Relaxed crystal structures

CuGeO3 (Pnma), relaxed in r2SCAN:
{"group": "Pnma", "cell": {"a": 5.043, "b": 8.959, "c": 4.714}, "sites": [["Cu", "4a", 0, 0, 0], ["Ge", "4c", 0.0804, 0.25, 0.52], ["O", "4c", 0.2511, 0.25, 0.8518], ["O", "8d", 0.1846, 0.0877, 0.3451]]}

CuSO4 (P4/n), relaxed in r2SCAN:
{"group": "P4/n", "origin": 2, "cell": {"a": 5.969, "c": 4.705}, "sites": [["Cu", "2c", 0.25, 0.25, 0.1637], ["S", "2a", 0.25, 0.75, 0], ["O", "8g", 0.322, 0.5638, 0.1868]]}

CuSeO4 (P4/n), relaxed in r2SCAN:
{"group": "P4/n", "origin": 2, "cell": {"a": 6.11, "c": 4.746}, "sites": [["Cu", "2c", 0.25, 0.25, 0.1849], ["Se", "2a", 0.25, 0.75, 0], ["O", "8g", 0.3389, 0.5517, 0.2073]]}

CuSO4 (P-1), relaxed in r2SCAN:
{"group": "P-1", "cell": {"a": 6.012, "b": 6.021, "c": 4.992, "alpha": 98.85, "beta": 120.57, "gamma": 89.78}, "sites": [["Cu", "2i", 0.3311, 0.2795, 0.196], ["S", "2i", 0.2486, 0.753, -0.0013], ["O", "2i", 0.4093, 0.5998, 0.222], ["O", "2i", 0.2601, 0.9671, 0.1952], ["O", "2i", 0.021, 0.3493, 0.2074], ["O", "2i", 0.6497, 0.2125, 0.2067]]}

CuMoO4 (P-1), relaxed in r2SCAN:
{"group": "P-1", "cell": {"a": 6.474, "b": 6.518, "c": 5.412, "alpha": 102.79, "beta": 119.15, "gamma": 89.88}, "sites": [["Cu", "2i", 0.3469, 0.2978, 0.2488], ["Mo", "2i", 0.2533, 0.7528, 0.0085], ["O", "2i", 0.4136, 0.5885, 0.2489], ["O", "2i", 0.2685, 0.0068, 0.2185], ["O", "2i", 0.0475, 0.3586, 0.2207], ["O", "2i", 0.618, 0.2267, 0.2074]]}
